Relaxed surfaces of Na2BaSnTe4 (I-42m)

Miller indices refer to the conventional cell with roughly a = 8.2 Å, c = 8.7 Å. A slab's termination, or an adsorbate's site, needn't be the most stable one. Unless it was free, the lattice is the bulk crystal's, which may come from another functional.

A (100) slab (3 Ba, 6 Na, 3 Sn and 12 Te atoms), relaxed in r2SCAN+rVV10 with the first 8 atoms held:
24
Lattice="8.1952 0 0 0 8.6476 0 0 0 27.2367" pbc="T T F"
Te 5.718 1.527 11.998
Te 2.477 7.12 11.998
Sn 4.098 0 13.618
Na 0 2.162 13.618
Ba 4.098 4.324 13.618
Na 0 6.486 13.618
Te 2.477 1.527 15.239
Te 5.718 7.12 15.239
Te 6.909 2.495 7.821
Te 1.286 6.153 7.821
Na 4.358 2.494 9.435
Sn 0 4.324 9.392
Na 3.837 6.153 9.435
Ba 0 0 9.871
Te 1.768 2.917 11.048
Te 6.427 5.731 11.048
Te 6.427 2.917 16.189
Te 1.768 5.731 16.189
Ba 0 0 17.366
Na 3.837 2.494 17.802
Sn 0 4.324 17.845
Na 4.358 6.153 17.802
Te 1.286 2.495 19.416
Te 6.909 6.153 19.416

A (110) slab (3 Ba, 6 Na, 3 Sn and 12 Te atoms), relaxed in r2SCAN+rVV10 with the first 12 atoms held:
24
Lattice="7.2302 0 0 -2.0588 6.9309 0 0 0 33.1847" pbc="T T F"
Te 0.913 1.224 13.089
Na 3.615 0 13.695
Na -1.029 3.465 13.695
Te 3.499 4.689 14.3
Ba 0 0 16.592
Te 3.509 0.871 16.592
Sn 2.586 3.465 16.592
Te -0.165 3.612 16.592
Te 3.499 4.689 18.884
Na 3.615 0 19.49
Na -1.029 3.465 19.49
Te 0.913 1.224 20.095
Na 0.519 5.962 8.464
Te 0.928 1.547 8.581
Te -1.143 4.412 10.584
Te 4.48 0.037 10.723
Sn 0.008 0.097 10.728
Ba 2.699 3.358 10.996
Ba 2.699 3.358 22.188
Te 4.48 0.037 22.461
Sn 0.008 0.097 22.457
Te -1.143 4.412 22.601
Te 0.928 1.547 24.604
Na 0.519 5.962 24.72

A (211) slab (4 Ba, 8 Na, 4 Sn and 16 Te atoms), relaxed in r2SCAN+rVV10 with the first 13 atoms held:
32
Lattice="7.2302 0 0 0.5269 11.9023 0 0 0 28.5256" pbc="T T F"
Te 0.913 8.417 12.122
Na 3.615 7.053 12.189
Te 5.568 0.349 12.609
Te 5.558 4.801 12.752
Ba 2.586 11.491 13.033
Na 1.029 4.026 13.877
Te 4.48 8.592 14.649
Sn 7.23 8.464 14.72
Te 2.972 2.363 15.497
Na 5.674 1 15.564
Te 0.924 6.198 15.984
Te 0.913 10.649 16.126
Ba 4.645 5.437 16.408
Te 7.14 8.478 7.793
Na 1.05 1.391 8.673
Te 5.529 2.765 8.672
Sn 2.381 8.61 8.752
Te 3.576 6.24 9.082
Te 3.4 10.973 9.483
Ba 7.266 5.585 9.84
Na 6.322 10.236 10.248
Sn 4.721 2.624 11.281
Te 1.956 2.733 11.278
Na 3.666 9.664 17.365
Sn 2.007 2.334 18.109
Te 6.461 2.564 18.149
Na 1.251 7.116 18.829
Te 5.565 7.947 19.183
Ba 6.823 11.156 19.308
Te 2.891 4.57 19.447
Te 2.69 0.005 19.477
Na 5.875 4.972 20.1

A (301) slab (4 Ba, 8 Na, 4 Sn and 16 Te atoms), relaxed in r2SCAN+rVV10 with the first 13 atoms held:
32
Lattice="8.1952 0 0 4.0976 13.6032 0 0 0 27.6255" pbc="T T F"
Te 6.575 2.622 11.911
Na 4.098 7.839 11.859
Sn 8.195 9.9 12.51
Te 2.477 3.575 13.11
Na 4.098 11.962 13.162
Te 9.816 7.956 13.596
Ba 4.098 0.42 13.813
Te 5.718 6.487 14.03
Na 8.195 2.482 14.464
Te 6.575 10.868 14.516
Sn 4.098 4.543 15.115
Te 10.672 11.821 15.715
Na 8.195 6.604 15.766
Te 6.322 0.727 8.086
Te 1.478 3.744 9.006
Na 8.148 12.309 9.05
Na 4.109 2.251 9.845
Sn 8.175 1.594 9.867
Te 6.767 8.732 10.491
Te 5.956 13.487 11.039
Ba 8.171 5.608 11.405
Te 9.79 11.874 11.552
Ba 4.054 8.733 16.047
Te 5.838 2.76 16.369
Te 1.99 0.754 16.733
Na 7.966 11.032 17.141
Te 2.557 5.606 17.289
Sn 4.225 12.524 17.794
Na 4.64 0.81 18.331
Ba 8.527 3.071 18.453
Te 5.491 10.318 18.806
Te 7.164 0.285 19.893
